Relaxed point defects in ZrCaN2 (C2/c)

Each is one defect in a periodic cell, named by the atoms that it adds and removes. Nearby atoms may have rearranged, and its site needn't be the most stable one. Unless it was free, the lattice is the bulk crystal's, which may come from another functional.

One N vacancy (Ca20N39Zr20), relaxed in r2SCAN:
79
Lattice="10.0103 0 4.6424 3.2412 -6.6114 9.4794 -3.2412 -6.6114 -9.4794" pbc="T T T"
Zr 0.914 -7.444 -5.962
N -0.795 -5.747 -5.794
Zr 5.914 -5.802 -3.775
N 0.885 -7.446 -3.734
Ca -0.81 -9.109 -3.57
Zr 2.525 -9.108 -3.629
Zr -0.801 -5.779 -3.563
Ca 2.569 -5.762 -3.593
N 4.266 -7.413 -3.454
N 0.715 -4.127 -3.428
N 2.679 -9.091 -1.363
Ca 7.557 -7.455 -1.286
Ca 0.855 -10.718 -1.221
Ca 0.822 -7.473 -1.203
Zr 4.09 -7.543 -1.229
Zr 0.847 -4.149 -1.198
Ca 4.206 -4.118 -1.231
Zr 7.698 -4.035 -1.243
N 5.702 -9.091 -1.113
N 2.527 -5.798 -1.069
N 2.374 -2.487 -1.078
N 7.709 -4.126 0.948
N 4.347 -10.748 0.99
N 4.192 -7.456 0.985
N 0.997 -4.137 1.034
N 0.824 -0.826 1.029
Zr 5.846 -9.072 1.099
Ca 5.866 -2.509 1.111
Ca 2.496 -12.367 1.171
Ca 2.5 -9.123 1.161
N 7.515 -7.43 1.233
Zr 2.486 -5.783 1.156
Ca 5.851 -5.752 1.19
Zr 2.512 -2.477 1.168
N 0.633 -10.758 1.34
N 7.366 -10.74 1.254
N 0.824 -7.44 1.332
N 4.006 -4.135 1.284
N 4.172 -0.837 1.289
N 5.832 -12.391 3.348
N 9.19 -5.776 3.315
N 9.359 -2.485 3.315
N 6.004 -9.095 3.365
N 2.474 -5.776 3.404
N 2.625 -2.462 3.391
Ca 4.18 -10.716 3.526
Zr 7.479 -10.71 3.459
Ca 4.153 -7.466 3.523
Zr 7.518 -7.443 3.491
Zr 4.139 -4.15 3.521
Ca 7.507 -4.101 3.483
Ca 7.499 -0.863 3.471
N 9.19 -12.406 3.619
N 9.002 -9.088 3.601
N 5.804 -5.763 3.638
N 5.654 -2.475 3.648
N 2.318 -9.086 3.677
N 7.667 -10.754 5.728
N 7.457 -7.417 5.704
Ca 9.156 -5.758 5.833
N 4.287 -4.122 5.756
Ca 5.812 -9.122 5.886
Zr 9.175 -9.123 5.868
Zr 5.825 -5.793 5.871
Ca 2.447 -5.749 5.92
Ca 9.148 -2.503 5.852
Zr 2.484 -9.057 5.96
N 4.103 -7.462 6.046
N 7.296 -4.14 6.001
N 9.307 -9.088 8.08
N 5.783 -5.785 8.115
Ca 7.457 -7.482 8.243
Zr 10.796 -7.391 8.205
Zr 7.463 -4.194 8.244
Ca 10.804 -4.093 8.201
Zr 4.131 -7.455 8.281
N 9.116 -5.773 8.354
N 10.779 -7.425 10.438
Zr 9.1 -5.791 10.618
